Relaxed structures: Fd-3m LaRu2(100) on Fm-3m LaS(100)

5 cells of LaRu2(100) on 8 of LaS(100), with [031] along [001]; the film is strained by −3.1% and −3.1% in the plane and +6.1% along its normal. The learned potential PET-MAD placed the film on the substrate, for up to three pairs of terminations. DFT then relaxed up to 6 Å on each side of the interface, with the rest of the substrate held and the rest of the film rigid, and the same atoms of each slab alone.

The interface (67 La, 70 Ru and 32 S atoms), relaxed in r2SCAN+rVV10:
169
Lattice="8.2953 8.2953 0 -8.2953 8.2953 0 0 0 38.4" pbc="T T F"
S -0.001 0.006 7.1
S -4.149 4.153 7.1
S -0.001 4.153 7.1
S 4.146 4.153 7.1
S -4.149 8.301 7.1
S -0.001 8.301 7.1
S 4.146 8.301 7.1
S -0.001 12.449 7.1
La -2.076 2.08 7.347
La 2.072 2.08 7.347
La -6.224 6.227 7.347
La -2.076 6.227 7.347
La 2.072 6.227 7.347
La 6.219 6.227 7.347
La -2.076 10.375 7.347
La 2.072 10.375 7.347
La 0 0.004 10.145
La -4.148 4.152 10.145
La 0 4.152 10.145
La 4.148 4.152 10.145
La -4.148 8.3 10.145
La 0 8.3 10.145
La 4.148 8.3 10.145
La 0 12.447 10.145
S -2.076 2.078 10.153
S 2.072 2.078 10.153
S -6.223 6.226 10.153
S -2.076 6.226 10.153
S 2.072 6.226 10.153
S 6.22 6.226 10.153
S -2.076 10.374 10.153
S 2.072 10.374 10.153
La 2.05 2.099 13.017
La -6.192 6.216 13.032
La -2.081 6.266 12.995
La 6.24 10.346 13.04
La 2.099 10.378 12.999
La -2.083 14.488 13.047
S -4.112 4.151 13.084
S -0.033 4.173 13.101
La 2.075 6.215 13.079
S -4.153 8.344 13.13
S 0.02 8.314 13.111
S 4.148 8.275 13.127
La -2.067 10.403 13.078
S 4.129 4.151 13.195
S 0.031 12.451 13.186
S 0.009 16.556 13.159
S 1.902 2.135 15.793
S -6.092 6.198 15.918
S -2.141 6.399 15.875
S 2.184 10.408 15.876
S -2.1 14.411 15.867
S 6.298 10.243 15.987
S -2.057 10.471 15.967
La -3.961 4.12 16.075
La -0.146 4.143 16.11
S 2.043 6.182 16.108
La 0.033 8.355 16.131
La 0.034 16.489 16.131
La 4.231 8.242 16.165
La -4.283 8.499 16.165
La 0.084 12.472 16.328
La 4.03 4.11 16.636
Ru 1.861 2.276 18.088
Ru -1.372 3.139 18.129
Ru -1.498 9.654 18.15
Ru 5.821 6.505 18.168
Ru 3.008 7.131 18.213
Ru 2.337 13.777 18.229
Ru -3.963 9.876 18.473
Ru -0.158 14.312 18.558
Ru -3.859 4.116 18.71
Ru 0.609 8.08 18.752
La -2.904 6.796 18.869
La 2.574 10.372 18.886
La 1.192 5.078 19.099
La -0.444 0.497 19.336
La -1.933 12.071 19.469
Ru 4.868 8.159 20.023
Ru 4.173 5.635 20.119
Ru -6.381 6.867 20.23
Ru -5.699 9.099 20.195
Ru 5.53 10.463 20.181
Ru -4.952 11.636 20.201
Ru 0.962 12.516 20.239
Ru -1.577 4.672 20.313
Ru 0.038 10.095 20.274
Ru -0.763 7.158 20.515
La 0.373 2.8 21.282
La -4.549 4.586 21.346
La 2.145 7.805 21.285
La -2.838 9.483 21.339
La -1.196 14.539 21.4
Ru 2.5 4.87 22.24
Ru 4.035 9.95 22.245
Ru 0.163 5.688 22.325
Ru -2.482 6.652 22.349
Ru -4.86 7.417 22.276
Ru -7.514 8.274 22.292
Ru 6.563 9.108 22.33
Ru 1.688 10.782 22.259
Ru -0.762 11.584 22.42
Ru -3.312 12.395 22.37
La -2.074 3.672 23.303
La 4.565 7.008 23.31
La -0.361 8.677 23.349
La -5.396 10.288 23.302
La 1.287 13.691 23.324
Ru 0.001 1.605 24.377
Ru 0.851 4.103 24.376
Ru -4.126 5.761 24.376
Ru 1.66 6.582 24.377
Ru -3.317 8.242 24.377
Ru 2.51 9.08 24.376
Ru -2.467 10.739 24.376
Ru 3.319 11.56 24.377
Ru -1.658 13.219 24.377
Ru -0.808 15.716 24.376
La 3.746 4.514 25.408
La -1.231 6.173 25.408
La -6.209 7.832 25.408
La 5.405 9.491 25.408
La 0.428 11.15 25.408
Ru 1.684 2.433 26.377
Ru -0.826 3.266 26.377
Ru -3.294 4.092 26.377
Ru 5.81 6.584 26.377
Ru 3.343 7.41 26.377
Ru 0.833 8.243 26.377
Ru -1.635 9.069 26.377
Ru -4.144 9.903 26.377
Ru 2.492 13.221 26.377
Ru 0.025 14.046 26.377
La 1.257 5.339 27.378
La -3.72 6.998 27.378
La 7.893 8.657 27.378
La 2.916 10.316 27.378
La -2.061 11.975 27.378
Ru -1.653 4.899 28.469
Ru 4.166 5.773 28.472
Ru -0.811 7.432 28.472
Ru 4.983 8.217 28.469
Ru -5.789 9.091 28.472
Ru 0.006 9.877 28.469
Ru 5.825 10.75 28.472
Ru -4.971 11.536 28.469
Ru 0.848 12.409 28.472
Ru 1.665 14.854 28.469
La 0.423 2.845 29.384
La 2.082 7.822 29.384
La -2.895 9.481 29.384
La 3.741 12.799 29.384
La -1.236 14.458 29.384
Ru 2.44 4.936 30.37
Ru 0.074 5.727 30.364
Ru -2.538 6.595 30.37
Ru -4.904 7.386 30.364
Ru -7.515 8.254 30.37
Ru 6.71 9.045 30.364
Ru 4.099 9.913 30.37
Ru 1.733 10.704 30.364
Ru -0.879 11.572 30.37
Ru -3.245 12.363 30.364
La -2.068 3.684 31.397
La 4.568 7.002 31.397
La -0.409 8.662 31.397
La -5.387 10.321 31.397
La 1.25 13.639 31.397

The strained slab of Fd-3m LaRu2(100) alone (35 La and 70 Ru atoms), relaxed in r2SCAN+rVV10:
105
Lattice="8.2953 8.2953 0 -8.2953 8.2953 0 0 0 26.88" pbc="T T F"
La 1.077 5.392 6.978
La 7.763 8.722 7.027
La 2.765 10.336 7.048
Ru 2.047 2.334 7.117
Ru -0.374 3.189 7.119
Ru -2.944 3.982 7.073
La -3.854 7.049 7.106
Ru 3.694 7.293 7.117
Ru -1.313 8.971 7.104
La -2.186 12.056 7.079
Ru 2.939 13.034 7.149
Ru 0.42 13.916 7.1
Ru 6.318 6.54 7.162
Ru 1.245 8.074 7.157
Ru -3.697 9.823 7.199
Ru -1.574 5.078 8.735
Ru 4.213 5.6 8.727
Ru -6.491 6.718 8.745
Ru 0.12 10.026 8.742
Ru 5.846 10.576 8.711
Ru 3.375 3.447 8.789
Ru -0.842 7.266 8.75
Ru 5.044 8.412 8.763
Ru -5.832 8.938 8.77
Ru 0.815 12.231 8.763
La 0.479 2.858 9.789
La 2.154 7.752 9.793
La -2.807 9.498 9.819
La 3.835 12.746 9.798
La -1.114 14.495 9.798
Ru 2.454 4.891 10.777
Ru 0.161 5.715 10.78
Ru -2.518 6.606 10.767
Ru -4.793 7.358 10.77
Ru -7.468 8.302 10.776
Ru 6.815 9.044 10.773
Ru 4.117 9.87 10.764
Ru 1.844 10.666 10.771
Ru -0.824 11.616 10.773
Ru -3.11 12.371 10.772
La -1.987 3.662 11.807
La 4.652 6.965 11.805
La -0.322 8.647 11.806
La -5.307 10.3 11.815
La 1.346 13.627 11.808
Ru 0.079 1.586 12.889
Ru 0.929 4.083 12.889
Ru -4.048 5.742 12.889
Ru 1.738 6.563 12.889
Ru -3.239 8.222 12.889
Ru 2.588 9.06 12.889
Ru -2.389 10.719 12.889
Ru 3.397 11.54 12.889
Ru -1.58 13.199 12.889
Ru -0.73 15.697 12.889
La 3.824 4.495 13.921
La -1.153 6.154 13.921
La -6.131 7.813 13.921
La 5.483 9.472 13.921
La 0.506 11.131 13.921
Ru 1.762 2.413 14.89
Ru -0.748 3.247 14.89
Ru -3.216 4.072 14.89
Ru 5.888 6.565 14.89
Ru 3.421 7.391 14.89
Ru 0.911 8.224 14.89
Ru -1.557 9.05 14.89
Ru -4.066 9.883 14.89
Ru 2.57 13.201 14.89
Ru 0.102 14.027 14.89
La -0.324 0.342 15.891
La 1.335 5.319 15.891
La -3.642 6.978 15.891
La 2.994 10.296 15.891
La -1.983 11.956 15.891
Ru -2.393 2.436 16.985
Ru -1.575 4.88 16.982
Ru 4.244 5.754 16.985
Ru -0.733 7.413 16.985
Ru 5.061 8.198 16.982
Ru -5.711 9.072 16.985
Ru 0.084 9.857 16.982
Ru -4.893 11.516 16.982
Ru 0.926 12.39 16.985
Ru 1.743 14.834 16.982
La 0.501 2.825 17.897
La -4.476 4.484 17.897
La 2.16 7.803 17.897
La -2.817 9.462 17.897
La -1.158 14.439 17.897
Ru 2.518 4.917 18.883
Ru 0.152 5.707 18.877
Ru -2.46 6.576 18.883
Ru -4.826 7.367 18.877
Ru -7.437 8.235 18.883
Ru 6.788 9.026 18.877
Ru 4.177 9.894 18.883
Ru 1.811 10.685 18.877
Ru -0.8 11.553 18.883
Ru -3.167 12.344 18.877
La -1.99 3.665 19.91
La 4.646 6.983 19.91
La -0.331 8.642 19.91
La -5.309 10.301 19.91
La 1.328 13.619 19.91

The interface (67 La, 70 Ru and 32 S atoms), relaxed in r2SCAN+rVV10:
169
Lattice="8.2953 8.2953 0 -8.2953 8.2953 0 0 0 38.4" pbc="T T F"
S -0.001 0.006 6.947
S -4.149 4.153 6.947
S -0.001 4.153 6.947
S 4.146 4.153 6.947
S -4.149 8.301 6.947
S -0.001 8.301 6.947
S 4.146 8.301 6.947
S -0.001 12.449 6.947
La -2.076 2.08 7.194
La 2.072 2.08 7.194
La -6.224 6.227 7.194
La -2.076 6.227 7.194
La 2.072 6.227 7.194
La 6.219 6.227 7.194
La -2.076 10.375 7.194
La 2.072 10.375 7.194
La 0 0.004 9.991
S -2.076 2.078 10
S 2.072 2.078 10
La -4.148 4.152 9.991
La 0 4.152 9.991
La 4.148 4.152 9.991
S -6.223 6.226 10
S -2.076 6.226 10
S 2.072 6.226 10
S 6.22 6.226 10
La -4.148 8.3 9.991
La 0 8.3 9.991
La 4.148 8.3 9.991
S -2.076 10.374 10
S 2.072 10.374 10
La 0 12.447 9.991
La -2.088 6.218 12.846
La -2.038 2.077 12.89
S 0.033 4.169 12.916
La 2.079 6.274 12.89
La 6.234 6.256 12.883
S -0.038 8.3 12.936
La -6.187 10.372 12.871
La 2.032 10.358 12.865
La 2.054 14.496 12.889
S 4.168 4.193 13.035
S -8.267 8.303 13.046
S -4.166 8.266 13.021
S 4.161 8.334 12.97
La -2.106 10.348 12.958
S -0.042 12.432 13.008
S 4.131 12.407 13.009
S -2.172 6.06 15.576
S -6.095 10.466 15.638
S 1.981 6.382 15.744
S 1.936 10.338 15.687
S -1.904 2.162 15.821
La 0.142 4.224 15.768
S 6.263 6.311 15.792
S 2.025 14.427 15.847
La 4.065 8.381 16.041
S -2.217 10.268 15.962
La 4.093 4.313 16.104
La -4.217 8.153 16.107
La 4.216 12.27 16.081
La -0.061 12.374 16.11
La 0.117 0.203 16.342
La -0.452 7.879 17.035
Ru -2.59 6.269 17.833
Ru 5.135 9.81 17.761
Ru -6.56 10.015 17.846
Ru 2.559 5.997 18.027
Ru -1.105 11.045 17.984
La 1.784 9.75 18.592
La 5.998 6.834 18.723
La -0.781 3.659 18.821
La -5.51 5.743 18.758
La -3.733 10.536 18.812
Ru 0.09 0.92 19.837
Ru 4.072 5.186 19.781
Ru -3.481 7.706 19.811
Ru -5.825 8.522 19.802
Ru 0.815 12.022 19.819
Ru 1.153 6.32 19.914
Ru -1.166 6.943 19.904
Ru 3.61 11.129 19.859
Ru -1.717 12.611 19.89
Ru 5.954 9.992 20.073
La 2.022 3.256 20.733
La 3.685 8.069 20.792
La -1.164 9.754 20.797
La 0.319 14.755 20.902
La -2.978 4.796 20.999
Ru -0.004 5.153 21.808
Ru 0.946 7.941 21.796
Ru 1.737 10.342 21.817
Ru -3.363 11.793 21.844
Ru 2.469 12.771 21.847
Ru -0.839 2.754 21.872
Ru 5.712 5.957 21.908
Ru -5.022 6.91 21.891
Ru 6.473 8.36 21.87
Ru -4.22 9.412 21.852
La 2.843 5.641 22.912
La -2.061 7.332 22.929
La -7.109 8.986 22.894
La -0.421 12.252 22.907
La 4.533 10.59 22.969
Ru 0.802 3.583 23.932
Ru -1.673 4.384 23.932
Ru -4.175 5.242 23.932
Ru 4.963 7.702 23.932
Ru 2.461 8.56 23.932
Ru -0.014 9.361 23.932
Ru -2.516 10.219 23.932
Ru -4.991 11.02 23.932
Ru 1.645 14.338 23.932
Ru -0.857 15.197 23.932
La -1.268 1.494 24.956
La 0.392 6.472 24.956
La -4.586 8.131 24.956
La 2.051 11.449 24.956
La -2.926 13.108 24.956
Ru 1.644 1.911 25.958
Ru -3.333 3.57 25.958
Ru 2.453 4.391 25.959
Ru -2.524 6.05 25.959
Ru 3.303 6.888 25.958
Ru -7.501 7.709 25.959
Ru -1.674 8.547 25.958
Ru 4.112 9.368 25.959
Ru -0.865 11.027 25.959
Ru -0.015 13.525 25.958
La -0.458 3.992 26.988
La -5.435 5.651 26.988
La 6.178 7.31 26.988
La 1.201 8.969 26.988
La -3.776 10.628 26.988
Ru 0.104 1.036 27.968
Ru 4.116 5.231 28.027
Ru 1.763 6.013 27.968
Ru -0.861 6.891 28.027
Ru -3.214 7.672 27.968
Ru -5.838 8.55 28.027
Ru 5.775 10.209 28.027
Ru 3.422 10.991 27.968
Ru 0.798 11.868 28.027
Ru -1.555 12.65 27.968
La 2.018 3.164 29.075
La -2.959 4.823 29.075
La 3.677 8.142 29.075
La -1.3 9.801 29.075
La 0.359 14.778 29.075
Ru -0.868 2.618 29.962
Ru 0.029 5.325 29.96
Ru 5.768 5.936 29.962
Ru -4.948 6.984 29.96
Ru 0.791 7.595 29.962
Ru 6.665 8.643 29.96
Ru -4.186 9.254 29.962
Ru 1.688 10.302 29.96
Ru -3.289 11.961 29.96
Ru 2.45 12.572 29.962
La 2.846 5.648 31.294
La -2.131 7.308 31.294
La -7.108 8.966 31.294
La 4.505 10.626 31.294
La -0.472 12.285 31.294
Ru -1.393 4.292 31.55
Ru 5.243 7.61 31.55
Ru 0.266 9.269 31.55
Ru -4.712 10.928 31.55
Ru 1.925 14.246 31.55

The strained slab of Fd-3m LaRu2(100) alone (35 La and 70 Ru atoms), relaxed in r2SCAN+rVV10:
105
Lattice="8.2953 8.2953 0 -8.2953 8.2953 0 0 0 26.88" pbc="T T F"
La -0.976 3.901 6.748
Ru -2.13 5.913 6.739
La -3.328 10.056 6.7
Ru -1.298 11.11 6.717
Ru 3.421 7.43 6.781
Ru 4.032 9.775 6.793
La 6.066 7.202 7.013
Ru -7.113 8.394 6.985
La 0.87 8.827 7.019
La 2.79 13.594 7.107
Ru 2.883 11.122 8.343
Ru 4.017 5.29 8.409
Ru 1.731 6.038 8.433
Ru -3.176 7.469 8.448
Ru 5.731 10.16 8.368
Ru 0.513 11.838 8.411
Ru -0.303 1.132 8.454
Ru -0.559 6.693 8.515
Ru -5.403 8.284 8.513
Ru -2.079 12.744 8.471
La 2.028 3.094 9.042
La 0.311 14.702 9.297
La -3.003 4.673 9.435
La 3.633 8.253 9.483
La -1.411 9.713 9.458
Ru -0.83 2.775 10.386
Ru -0.056 5.039 10.37
Ru 5.776 6.177 10.371
Ru -5.13 6.691 10.4
Ru 0.75 7.845 10.399
Ru 6.586 8.449 10.421
Ru -4.231 9.476 10.375
Ru 1.465 10.198 10.407
Ru -3.488 11.781 10.374
Ru 2.372 12.669 10.423
La 2.818 5.599 11.446
La -7.089 8.946 11.441
La -2.149 7.247 11.483
La 4.482 10.601 11.503
La -0.537 12.28 11.471
Ru 0.751 3.563 12.499
Ru -1.724 4.364 12.499
Ru -4.226 5.222 12.499
Ru 4.912 7.682 12.499
Ru 2.41 8.54 12.499
Ru -0.065 9.341 12.499
Ru -2.567 10.199 12.499
Ru -5.042 11 12.499
Ru 1.594 14.318 12.499
Ru -0.908 15.177 12.499
La -1.319 1.474 13.523
La 0.341 6.452 13.523
La -4.637 8.111 13.523
La 2 11.429 13.523
La -2.977 13.088 13.523
Ru 1.593 1.891 14.525
Ru -3.384 3.55 14.525
Ru 2.402 4.371 14.526
Ru -2.575 6.03 14.526
Ru 3.252 6.868 14.525
Ru -7.552 7.689 14.526
Ru -1.725 8.527 14.525
Ru 4.061 9.348 14.526
Ru -0.916 11.007 14.526
Ru -0.066 13.505 14.525
La -0.509 3.972 15.554
La -5.486 5.631 15.554
La 6.127 7.29 15.554
La 1.15 8.949 15.554
La -3.827 10.608 15.554
Ru 0.053 1.016 16.535
Ru 1.712 5.993 16.535
Ru -3.265 7.652 16.535
Ru 3.372 10.971 16.535
Ru -1.606 12.63 16.535
Ru 4.065 5.211 16.594
Ru -0.912 6.87 16.594
Ru -5.889 8.53 16.594
Ru 5.724 10.189 16.594
Ru 0.747 11.848 16.594
La 1.967 3.144 17.642
La -3.01 4.803 17.642
La 3.626 8.121 17.642
La -1.351 9.781 17.642
La 0.308 14.758 17.642
Ru -0.919 2.598 18.529
Ru -0.022 5.305 18.527
Ru 5.717 5.916 18.529
Ru -4.999 6.964 18.527
Ru 0.74 7.575 18.529
Ru 6.614 8.623 18.527
Ru -4.237 9.234 18.529
Ru 1.637 10.282 18.527
Ru -3.34 11.941 18.527
Ru 2.399 12.552 18.529
La 2.795 5.628 19.861
La -2.182 7.287 19.861
La -7.159 8.947 19.861
La 4.455 10.606 19.861
La -0.523 12.265 19.861
Ru -1.445 4.272 20.117
Ru 5.192 7.59 20.117
Ru 0.215 9.249 20.117
Ru -4.763 10.908 20.117
Ru 1.874 14.226 20.117

The interface (67 La, 70 Ru and 32 S atoms), relaxed in r2SCAN+rVV10:
169
Lattice="8.2953 8.2953 0 -8.2953 8.2953 0 0 0 38.4" pbc="T T F"
S -0.001 0.006 7.173
S -4.149 4.153 7.173
S -0.001 4.153 7.173
S 4.146 4.153 7.173
S -4.149 8.301 7.173
S -0.001 8.301 7.173
S 4.146 8.301 7.173
S -0.001 12.449 7.173
La -2.076 2.08 7.42
La 2.072 2.08 7.42
La -6.224 6.227 7.42
La -2.076 6.227 7.42
La 2.072 6.227 7.42
La 6.219 6.227 7.42
La -2.076 10.375 7.42
La 2.072 10.375 7.42
La 0 0.004 10.218
S -2.076 2.078 10.227
S 2.072 2.078 10.227
La -4.148 4.152 10.218
La 0 4.152 10.218
La 4.148 4.152 10.218
S -6.223 6.226 10.227
S -2.076 6.226 10.227
S 2.072 6.226 10.227
S 6.22 6.226 10.227
La -4.148 8.3 10.218
La 0 8.3 10.218
La 4.148 8.3 10.218
S -2.076 10.374 10.227
S 2.072 10.374 10.227
La 0 12.447 10.218
La -2.045 2.136 13.072
La 2.105 2.132 13.076
La -2.121 6.208 13.075
La 2.116 6.26 13.075
La -2.106 10.331 13.08
La 2.052 10.306 13.081
La -2.021 14.536 13.099
La 2.016 14.504 13.113
S 0.022 0.064 13.238
S 0.032 4.205 13.21
S -0.039 8.259 13.206
S 4.084 12.42 13.203
S -4.206 8.278 13.271
S 4.221 8.325 13.264
S -0.015 12.382 13.265
S -4.097 12.48 13.27
S -1.976 2.338 15.946
S -2.34 6.159 15.926
S 2.321 6.324 15.92
S 2.177 2.302 15.958
S 2.034 10.101 15.976
S -2.181 10.183 15.966
S -1.878 14.612 15.996
La 3.934 12.266 16.132
S 1.849 14.4 16.054
La 0.043 4.422 16.193
La -0.077 8.071 16.166
La 0.058 0.282 16.285
La 4.464 8.515 16.407
La 0.02 12.111 16.457
La -4.422 8.167 16.576
La -3.927 12.588 16.572
La -0.256 14.551 18.563
La -2.854 5.293 18.73
La 2.525 7.138 18.724
La 1.568 2.574 18.818
La -1.861 9.872 18.861
Ru 5.081 9.784 19.298
Ru 2.865 10.949 19.285
Ru -6.525 8.28 19.447
Ru 3.63 4.74 19.526
Ru 0.757 5.403 19.486
Ru -1.141 7.059 19.471
Ru -3.998 7.773 19.505
Ru 7.385 9.019 19.453
Ru 0.544 11.699 19.497
Ru -2.157 12.513 19.483
La 2.445 13.8 20.404
La 5.444 6.979 20.538
La -1.084 3.522 20.653
La 0.734 8.873 20.661
La -4.296 10.391 20.819
Ru 4.294 11.629 21.348
Ru 3.594 9.13 21.392
Ru -3.046 5.939 21.541
Ru -0.595 13.329 21.471
Ru 0.204 15.735 21.462
Ru 0.97 1.508 21.609
Ru 1.862 4.106 21.596
Ru 2.619 6.492 21.588
Ru -2.185 8.309 21.616
Ru -1.339 10.961 21.644
La -0.21 6.192 22.544
La -5.159 7.899 22.597
La 6.322 9.425 22.58
La 1.565 11.336 22.553
La -3.526 12.881 22.636
Ru -2.345 4.117 23.546
Ru -4.665 4.988 23.529
Ru 1.911 8.325 23.541
Ru 0.2 3.267 23.587
Ru 4.246 7.48 23.585
Ru -0.614 9.157 23.565
Ru -5.7 10.796 23.644
Ru 1.052 14.164 23.56
Ru -1.399 14.886 23.594
Ru -3.011 9.964 23.653
La 2.276 5.398 24.603
La -2.701 7.057 24.603
La -7.679 8.716 24.603
La 3.935 10.375 24.603
La -1.042 12.034 24.603
Ru -1.449 2.496 25.605
Ru -0.64 4.976 25.606
Ru 5.187 5.814 25.605
Ru -5.617 6.635 25.606
Ru 0.21 7.474 25.605
Ru 5.996 8.295 25.606
Ru -4.767 9.133 25.605
Ru 1.019 9.954 25.606
Ru -3.958 11.613 25.606
Ru 1.869 12.451 25.605
La 1.445 2.907 26.683
La -3.532 4.566 26.683
La 3.104 7.884 26.683
La -1.873 9.543 26.683
La -0.214 14.521 26.683
Ru -0.695 0.854 27.674
Ru 3.592 4.951 27.673
Ru 0.964 5.831 27.674
Ru -1.385 6.61 27.673
Ru -4.013 7.49 27.674
Ru -6.362 8.27 27.673
Ru 5.252 9.928 27.673
Ru 2.623 10.809 27.674
Ru 0.274 11.588 27.673
Ru -2.354 12.468 27.674
La -1.038 3.733 28.647
La 5.598 7.051 28.647
La 0.621 8.71 28.647
La -4.356 10.369 28.647
La 2.28 13.687 28.647
Ru 0.994 1.532 29.691
Ru 1.904 4.28 29.688
Ru -3.074 5.939 29.688
Ru 2.653 6.509 29.691
Ru -2.324 8.168 29.691
Ru 3.563 9.257 29.688
Ru -1.414 10.916 29.688
Ru 4.312 11.486 29.691
Ru -0.665 13.146 29.691
Ru 0.245 15.893 29.688
Ru 0.18 3.335 31.272
Ru -2.228 4.122 31.273
Ru -4.797 4.994 31.272
La -0.217 6.223 31.289
Ru 4.409 7.44 31.273
La -5.194 7.882 31.289
Ru 1.839 8.312 31.272
Ru -0.569 9.099 31.273
La 6.42 9.541 31.289
Ru -3.138 9.971 31.272
Ru -5.546 10.758 31.273
La 1.443 11.2 31.289
La -3.535 12.859 31.289
Ru 1.09 14.076 31.273
Ru -1.479 14.948 31.272

The strained slab of Fd-3m LaRu2(100) alone (35 La and 70 Ru atoms), relaxed in r2SCAN+rVV10:
105
Lattice="8.2953 8.2953 0 -8.2953 8.2953 0 0 0 25.92" pbc="T T F"
La -3.453 5.612 6.432
La 2.649 6.822 6.394
La 1.044 2.284 6.5
La -1.87 9.998 6.534
La -0.472 14.264 6.563
Ru 4.912 9.972 7.643
Ru -2.34 12.478 7.637
Ru 3.364 4.746 7.67
Ru 0.699 5.585 7.668
Ru -1.492 6.891 7.676
Ru -4.183 7.734 7.695
Ru -6.778 8.248 7.65
Ru 7.188 9.093 7.743
Ru 2.696 10.789 7.652
Ru 0.362 11.574 7.766
La -1.329 3.781 8.602
La 0.573 8.678 8.605
La 5.319 7.017 8.653
La -4.548 10.389 8.677
La 2.164 13.757 8.662
Ru 1.569 3.964 9.522
Ru -2.343 8.479 9.55
Ru 3.31 8.995 9.516
Ru 4.208 11.809 9.507
Ru 0.798 1.615 9.604
Ru -3.253 5.923 9.591
Ru 2.475 6.569 9.578
Ru -1.589 10.838 9.603
Ru -0.8 13.305 9.616
Ru -0.017 15.684 9.596
La 4.543 4.561 10.67
La -0.379 6.221 10.665
La -5.34 7.917 10.678
La 6.173 9.56 10.676
La 1.344 11.194 10.681
Ru 2.442 2.506 11.695
Ru 0.03 3.313 11.704
Ru -2.533 4.188 11.696
Ru -4.886 4.992 11.69
Ru 4.108 7.468 11.696
Ru 1.761 8.27 11.693
Ru -0.817 9.135 11.703
Ru -3.23 9.97 11.701
Ru 0.832 14.131 11.701
Ru -1.602 14.928 11.698
La 2.098 5.403 12.705
La -2.879 7.062 12.705
La -7.856 8.721 12.705
La 3.757 10.38 12.705
La -1.22 12.04 12.705
Ru -1.627 2.502 13.707
Ru -0.817 4.982 13.708
Ru 5.01 5.82 13.707
Ru -5.795 6.641 13.708
Ru 0.033 7.479 13.707
Ru 5.819 8.3 13.708
Ru -4.945 9.138 13.707
Ru 0.842 9.959 13.708
Ru -4.136 11.618 13.708
Ru 1.692 12.456 13.707
La 1.267 2.913 14.785
La -3.71 4.572 14.785
La 2.926 7.89 14.785
La -2.051 9.549 14.785
La -0.392 14.526 14.785
Ru 3.415 4.957 15.775
Ru 0.787 5.837 15.777
Ru -1.562 6.616 15.775
Ru -4.19 7.496 15.777
Ru -6.54 8.275 15.775
Ru 7.423 9.155 15.777
Ru 5.074 9.934 15.775
Ru 2.446 10.814 15.777
Ru 0.097 11.593 15.775
Ru -2.531 12.473 15.777
La -1.216 3.738 16.75
La 5.421 7.056 16.75
La 0.444 8.715 16.75
La -4.534 10.374 16.75
La 2.103 13.693 16.75
Ru 0.816 1.537 17.794
Ru 1.726 4.285 17.791
Ru -3.251 5.944 17.791
Ru 2.475 6.515 17.794
Ru -2.502 8.174 17.794
Ru 3.385 9.262 17.791
Ru -1.592 10.921 17.791
Ru 4.134 11.492 17.794
Ru -0.843 13.151 17.794
Ru 0.067 15.899 17.791
Ru 0.002 3.341 19.375
Ru -2.405 4.128 19.376
Ru -4.975 5 19.375
La -0.394 6.228 19.392
Ru 6.639 6.659 19.375
Ru 4.231 7.446 19.376
La -5.371 7.887 19.392
Ru 1.662 8.318 19.375
Ru -0.746 9.105 19.376
La 6.242 9.546 19.392
Ru -3.316 9.977 19.375
Ru -5.723 10.764 19.376
La 1.265 11.206 19.392
La -3.712 12.864 19.392
Ru 0.913 14.082 19.376
